Relaxed structures: Fm-3m Pt(100) on P4/nmm SnO(001)

2 cells of Pt(100) on 1 of SnO(001), with [010] along [100]; the film is strained by −3.5% and −3.5% in the plane and +5.0% along its normal. The learned potential PET-MAD placed the film on the substrate, for up to three pairs of terminations. DFT then relaxed up to 6 Å on each side of the interface, with the rest of the substrate held and the rest of the film rigid, and the same atoms of each slab alone.

The strained slab of Fm-3m Pt(100) alone (Pt12), relaxed in r2SCAN+rVV10:
12
Lattice="3.7972 0 0 0 3.7972 0 0 0 24" pbc="T T F"
Pt 0.023 0.009 6.906
Pt 1.921 1.907 6.907
Pt 1.921 0.003 8.917
Pt 0.023 1.901 8.916
Pt 1.922 1.894 10.973
Pt 0.023 3.793 10.973
Pt 0.023 1.886 13.022
Pt 1.922 3.784 13.022
Pt 1.92 1.884 15.081
Pt 0.021 3.783 15.081
Pt 0.019 1.883 17.094
Pt 1.917 3.782 17.094
